Relaxed structures: P-3m1 Nd2O3(01-11) on Fdd2 PtF4(110)

3 cells of Nd2O3(01-11) on 2 of PtF4(110), with [1-101] along [1-12]; the film is strained by −2.7% and −4.0% in the plane and +5.2% along its normal. The learned potential PET-MAD placed the film on the substrate, for up to three pairs of terminations. DFT then relaxed up to 6 Å on each side of the interface, with the rest of the substrate held and the rest of the film rigid, and the same atoms of each slab alone.

The interface (96 F, 42 Nd, 63 O and 24 Pt atoms), relaxed in r2SCAN+rVV10:
225
Lattice="5.5336 6.659 0 -5.5336 6.659 0 0 0 56" pbc="T T F"
F -1.41 5.756 7.149
F 4.124 5.756 7.149
F -2.295 2.821 7.215
F -2.295 9.48 7.215
F -0.108 0.717 8.828
F -2.844 7.364 8.763
F -0.108 7.376 8.828
F 2.69 7.364 8.763
Pt -1.369 5.995 9.004
Pt 4.165 5.995 9.004
Pt -2.765 9.312 8.985
Pt 2.769 9.312 8.985
F -2.835 4.604 9.187
F -0.091 4.63 9.196
F 2.699 4.604 9.187
F -0.091 11.289 9.196
F -1.69 2.447 10.527
F 1.382 2.502 10.532
F -1.69 9.106 10.527
F 1.382 9.161 10.532
F -1.438 6.281 11.016
F 4.096 6.281 11.016
F -4.262 6.308 11.09
F 1.272 6.308 11.09
F -2.882 4.175 12.236
F -0.089 4.179 12.174
F 2.651 4.175 12.236
F -0.089 10.838 12.174
Pt -0.019 6.125 12.438
Pt -0.019 12.784 12.438
Pt 1.387 2.809 12.456
Pt 1.387 9.468 12.456
F -0.093 1.418 12.665
F -2.873 8.12 12.744
F -0.093 8.077 12.665
F 2.66 8.12 12.744
F -4.288 5.939 13.828
F -1.502 5.945 13.836
F 1.246 5.939 13.828
F 4.031 5.945 13.836
F -1.521 3.159 14.401
F 1.265 3.153 14.392
F -1.521 9.818 14.401
F 1.265 9.812 14.392
F -0.138 0.986 15.514
F -0.138 7.645 15.514
F -2.886 7.654 15.52
F 2.648 7.654 15.52
Pt -1.413 6.277 15.778
Pt 4.121 6.277 15.778
Pt -2.796 9.607 15.778
Pt 2.737 9.607 15.778
F -2.886 4.901 16.036
F -0.138 4.91 16.041
F 2.648 4.901 16.036
F -0.138 11.569 16.041
F -1.521 2.737 17.155
F 1.265 2.743 17.163
F -1.521 9.396 17.155
F 1.265 9.402 17.163
F -4.288 6.616 17.728
F -1.502 6.61 17.719
F 1.246 6.616 17.728
F 4.031 6.61 17.719
F -2.905 4.443 18.841
F 2.629 4.443 18.841
F -0.119 4.452 18.847
F -0.119 11.111 18.847
Pt 1.354 3.075 19.105
Pt -0.029 6.405 19.105
Pt 1.354 9.734 19.105
Pt -0.029 13.064 19.105
F -0.119 1.698 19.363
F -2.904 8.366 19.369
F -0.119 8.357 19.363
F 2.629 8.366 19.369
F -4.288 6.193 20.482
F -1.502 6.199 20.491
F 1.246 6.193 20.482
F 4.031 6.199 20.491
F 1.265 3.408 21.046
F 1.265 10.067 21.046
F -1.521 3.414 21.055
F -1.521 10.073 21.055
F -0.227 1.261 22.111
F -2.865 7.935 22.175
F -0.125 7.893 22.223
F 2.616 7.924 22.165
Pt -1.406 6.54 22.441
Pt 4.068 6.542 22.414
Pt -2.797 9.885 22.416
Pt 2.727 9.867 22.42
F -2.88 5.158 22.664
F -0.128 5.199 22.739
F 2.618 5.163 22.701
F -0.22 11.815 22.652
F -1.559 3.003 23.814
F 1.251 3.175 23.778
F 1.265 9.549 23.827
F -1.563 9.713 23.828
F -4.606 6.933 24.223
F 3.818 6.841 24.364
F -1.438 6.869 24.37
F 1.335 6.965 24.898
F -3.104 4.817 25.322
F -0.333 11.443 25.436
Pt 1.234 3.319 25.73
F -0.224 4.743 25.695
Pt 5.272 6.753 25.726
Pt 1.184 10.141 25.713
F -0.33 2.045 25.831
F 2.615 4.597 26.006
Pt -0.157 6.686 26.034
F -2.984 8.646 25.952
F -0.209 8.683 26.33
F 2.544 8.952 26.357
F -4.352 6.717 26.973
F -1.732 6.377 27.173
O 4.215 6.728 27.476
F 1.067 10.859 27.496
F 0.991 3.255 27.626
O 0.725 6.595 27.771
Nd 2.408 8.058 28.809
Nd -1.289 11.342 28.777
Nd 0.367 1.195 28.982
Nd -1.244 7.894 29.07
O -1.353 3.015 29.347
O -3.219 6.996 29.274
Nd 0.711 4.669 29.494
Nd -3.114 4.82 29.544
O 0.564 9.488 29.452
O -2.811 9.82 29.55
O 2.577 5.981 29.81
O -1.053 5.827 30.138
O 0.167 12.384 30.052
O 0.543 1.672 31.216
O 2.455 8.306 31.161
O -1.21 8.238 31.346
O -3.126 4.586 31.931
Nd -1.277 2.783 31.974
O 0.706 4.546 31.959
Nd -3.049 9.406 31.998
Nd 0.584 9.434 31.98
Nd -4.998 6.275 32.337
Nd 2.506 6.267 32.256
Nd -1.21 6.263 32.427
O -1.264 11.206 32.414
O -3.114 7.322 33.193
O 0.671 7.342 33.188
O 4.269 7.433 33.175
O -1.237 3.309 34.271
O 2.452 3.309 34.271
O 0.608 9.968 34.271
Nd -3.081 4.423 35.072
Nd 0.608 4.423 35.072
Nd -1.237 11.082 35.072
O -4.926 6.165 35.254
O -1.236 6.165 35.254
O 2.453 6.165 35.254
Nd -3.081 7.907 35.434
Nd 0.608 7.907 35.434
Nd 4.297 7.907 35.434
O 0.608 2.363 36.236
O -1.237 9.022 36.236
O 2.452 9.022 36.236
O -3.081 4.881 37.328
O 0.608 4.881 37.328
O -1.237 11.54 37.328
Nd -4.926 5.996 38.13
Nd -1.237 5.996 38.13
Nd 2.452 5.996 38.13
O -3.081 7.738 38.312
O 0.608 7.738 38.312
O 4.297 7.737 38.312
Nd 0.608 2.82 38.492
Nd -1.237 9.479 38.492
Nd 2.452 9.479 38.492
O -1.237 3.935 39.294
O 2.452 3.935 39.294
O 0.608 10.595 39.294
O -4.926 6.453 40.386
O -1.237 6.453 40.386
O 2.452 6.453 40.386
Nd -3.081 7.568 41.187
Nd 0.608 7.568 41.187
Nd 4.297 7.568 41.187
O 0.608 2.651 41.369
O -1.236 9.31 41.369
O 2.453 9.31 41.369
Nd -1.237 4.392 41.549
Nd 2.452 4.392 41.549
Nd 0.608 11.051 41.549
O -3.082 5.508 42.351
O 0.608 5.508 42.351
O 4.297 5.508 42.351
O -3.081 8.056 43.513
O 0.608 8.056 43.513
O 4.297 8.056 43.513
Nd 0.607 2.558 44.352
Nd -1.237 9.218 44.352
Nd 2.452 9.218 44.352
O -1.236 4.298 44.61
O 2.453 4.298 44.61
O 0.608 10.957 44.61
Nd -3.083 6.016 44.723
Nd 0.606 6.016 44.723
Nd 4.295 6.016 44.723
O -4.926 7.18 45.575
O -1.237 7.18 45.575
O 2.452 7.18 45.575
O 0.61 3.036 46.622
O -1.235 9.695 46.622
O 2.454 9.695 46.622
Nd -1.237 4.179 47.456
Nd 2.452 4.179 47.456
Nd 0.608 10.838 47.456
O -3.083 5.847 47.646
O 0.606 5.847 47.646
O 4.295 5.847 47.646
Nd 0.607 1.026 47.918
Nd -1.238 7.685 47.918
Nd 2.451 7.685 47.918
O -1.237 2.247 48.649
O -3.081 8.906 48.649
O 0.608 8.906 48.649

The slab of Fdd2 PtF4(110) alone (96 F and 24 Pt atoms), relaxed in r2SCAN+rVV10:
120
Lattice="5.5336 6.659 0 -5.5336 6.659 0 0 0 33.6" pbc="T T F"
F -1.41 5.756 6.507
F 4.124 5.756 6.507
F -2.295 2.821 6.573
F -2.295 9.48 6.573
F -2.844 7.364 8.121
F 2.69 7.364 8.121
F -0.108 0.717 8.186
F -0.108 7.376 8.186
Pt -2.765 9.312 8.343
Pt 2.769 9.312 8.343
Pt -1.369 5.995 8.362
Pt 4.165 5.995 8.362
F -2.835 4.604 8.545
F 2.699 4.604 8.545
F -0.091 4.63 8.554
F -0.091 11.289 8.554
F -1.69 2.447 9.885
F 1.382 2.502 9.89
F -1.69 9.106 9.885
F 1.382 9.161 9.89
F -4.262 6.308 10.448
F -1.438 6.281 10.374
F 1.272 6.308 10.448
F 4.096 6.281 10.374
F -0.089 4.179 11.532
F -0.089 10.838 11.532
F -2.882 4.175 11.595
F 2.651 4.175 11.595
Pt 1.387 2.809 11.814
Pt -0.019 6.125 11.796
Pt 1.387 9.468 11.814
Pt -0.019 12.784 11.796
F -0.093 1.418 12.023
F -0.093 8.077 12.023
F -2.873 8.12 12.102
F 2.66 8.12 12.102
F -4.288 5.939 13.186
F -1.502 5.945 13.195
F 1.246 5.939 13.186
F 4.031 5.945 13.195
F -1.521 3.159 13.759
F 1.265 3.153 13.75
F -1.521 9.818 13.759
F 1.265 9.812 13.75
F -0.138 0.986 14.872
F -0.138 7.645 14.872
F -2.886 7.654 14.878
F 2.648 7.654 14.878
Pt -1.413 6.277 15.136
Pt 4.121 6.277 15.136
Pt -2.796 9.607 15.136
Pt 2.737 9.607 15.136
F -2.886 4.901 15.394
F -0.138 4.91 15.4
F 2.648 4.901 15.394
F -0.138 11.569 15.4
F -1.521 2.737 16.513
F 1.265 2.743 16.522
F -1.521 9.396 16.513
F 1.265 9.402 16.522
F -4.288 6.616 17.086
F -1.502 6.61 17.077
F 1.246 6.616 17.086
F 4.031 6.61 17.077
F -2.905 4.443 18.199
F 2.629 4.443 18.199
F -0.119 4.452 18.205
F -0.119 11.111 18.205
Pt 1.354 3.075 18.463
Pt -0.029 6.405 18.463
Pt 1.354 9.734 18.463
Pt -0.029 13.064 18.463
F -0.119 1.698 18.721
F -2.904 8.366 18.727
F -0.119 8.357 18.721
F 2.629 8.366 18.727
F -4.288 6.193 19.84
F -1.502 6.199 19.849
F 1.246 6.193 19.84
F 4.031 6.199 19.849
F -1.521 3.414 20.413
F 1.265 3.408 20.404
F -1.521 10.073 20.413
F 1.265 10.067 20.404
F -0.144 1.226 21.504
F -2.881 7.911 21.544
F -0.146 7.887 21.501
F 2.655 7.911 21.542
Pt -1.409 6.527 21.777
Pt 4.126 6.525 21.777
Pt -2.797 9.863 21.787
Pt 2.737 9.863 21.786
F -0.141 5.168 22.029
F -0.138 11.826 22.028
F -2.875 5.15 22.058
F 2.658 5.15 22.059
F -1.531 3.007 23.161
F 1.293 3.012 23.169
F -1.531 9.665 23.16
F 1.294 9.676 23.17
F -1.483 6.84 23.72
F 4.054 6.841 23.718
F -4.446 6.91 23.689
F 1.095 6.911 23.688
F -0.138 4.714 24.935
F -0.147 11.373 24.935
F -2.96 4.731 24.985
F 2.575 4.722 24.984
Pt -0.036 6.665 25.139
Pt 5.491 6.665 25.142
Pt 1.324 3.326 25.171
Pt 1.324 9.993 25.171
F -0.149 1.951 25.404
F -2.955 8.603 25.396
F -0.141 8.61 25.401
F 2.578 8.611 25.395
F -4.639 6.504 26.731
F 0.898 6.503 26.725
F 1.237 3.594 27.027
F 1.237 10.259 27.027

The strained slab of P-3m1 Nd2O3(01-11) alone (42 Nd and 63 O atoms), relaxed in r2SCAN+rVV10:
105
Lattice="5.5336 6.659 0 -5.5336 6.659 0 0 0 34.56" pbc="T T F"
O -3.124 6.66 7.235
O 0.57 6.66 7.235
O 4.256 6.668 7.208
Nd 0.567 1.158 7.976
Nd -1.277 7.813 7.978
Nd 2.413 7.817 7.976
O -1.277 3.037 8.276
O 2.412 3.036 8.256
O 0.567 9.695 8.256
Nd -3.124 4.723 8.443
Nd 0.57 4.723 8.442
Nd -1.277 11.384 8.396
O -1.277 5.836 9.209
O 2.428 5.831 9.205
O 0.551 12.49 9.204
O 0.57 1.679 10.237
O -1.277 8.34 10.238
O 2.409 8.338 10.237
Nd -1.277 2.819 11.008
Nd -3.118 9.482 11.015
Nd 0.563 9.482 11.015
O -3.124 4.572 11.131
O 0.57 4.572 11.131
O -1.277 11.229 11.177
Nd -4.969 6.314 11.436
Nd -1.277 6.314 11.437
Nd 2.415 6.314 11.436
O -3.122 7.439 12.226
O 0.567 7.439 12.226
O 4.257 7.445 12.224
O -1.277 3.356 13.307
O 2.412 3.355 13.307
O 0.568 10.014 13.307
Nd -3.122 4.47 14.109
Nd 0.567 4.47 14.109
Nd -1.277 11.129 14.109
O -4.966 6.212 14.29
O -1.277 6.212 14.29
O 2.412 6.212 14.29
Nd -3.122 7.953 14.47
Nd 0.568 7.953 14.47
Nd 4.257 7.953 14.47
O 0.567 2.41 15.272
O -1.277 9.069 15.272
O 2.412 9.069 15.272
O -3.122 4.928 16.364
O 0.567 4.928 16.364
O -1.277 11.587 16.364
Nd -4.966 6.042 17.166
Nd -1.277 6.042 17.166
Nd 2.412 6.042 17.166
O -3.121 7.784 17.348
O 0.568 7.784 17.348
O 4.257 7.784 17.348
Nd 0.568 2.867 17.528
Nd -1.277 9.526 17.528
Nd 2.412 9.526 17.528
O -1.277 3.982 18.33
O 2.412 3.982 18.33
O 0.567 10.641 18.33
O -4.966 6.5 19.422
O -1.277 6.5 19.422
O 2.412 6.5 19.422
Nd -3.122 7.614 20.223
Nd 0.567 7.614 20.223
Nd 4.257 7.614 20.223
O 0.568 2.697 20.405
O -1.277 9.356 20.405
O 2.412 9.356 20.405
Nd -1.277 4.439 20.585
Nd 2.412 4.439 20.585
Nd 0.568 11.098 20.585
O -3.122 5.554 21.387
O 0.567 5.554 21.387
O 4.256 5.554 21.387
O -3.121 8.103 22.549
O 0.568 8.103 22.549
O 4.257 8.103 22.549
Nd 0.567 2.605 23.388
Nd -1.277 9.264 23.388
Nd 2.412 9.264 23.388
O -1.276 4.345 23.646
O 2.413 4.345 23.646
O 0.568 11.004 23.646
Nd -3.123 6.062 23.759
Nd 0.566 6.062 23.759
Nd 4.255 6.062 23.759
O -4.966 7.227 24.611
O -1.277 7.227 24.611
O 2.412 7.227 24.611
O 0.569 3.083 25.659
O -1.275 9.742 25.659
O 2.414 9.742 25.659
Nd -1.277 4.226 26.493
Nd 2.412 4.226 26.493
Nd 0.568 10.885 26.493
O -3.123 5.894 26.683
O 0.566 5.894 26.683
O 4.255 5.894 26.683
Nd 0.567 1.073 26.954
Nd -1.278 7.732 26.954
Nd 2.411 7.732 26.954
O -1.277 2.294 27.685
O -3.122 8.953 27.685
O 0.567 8.953 27.685
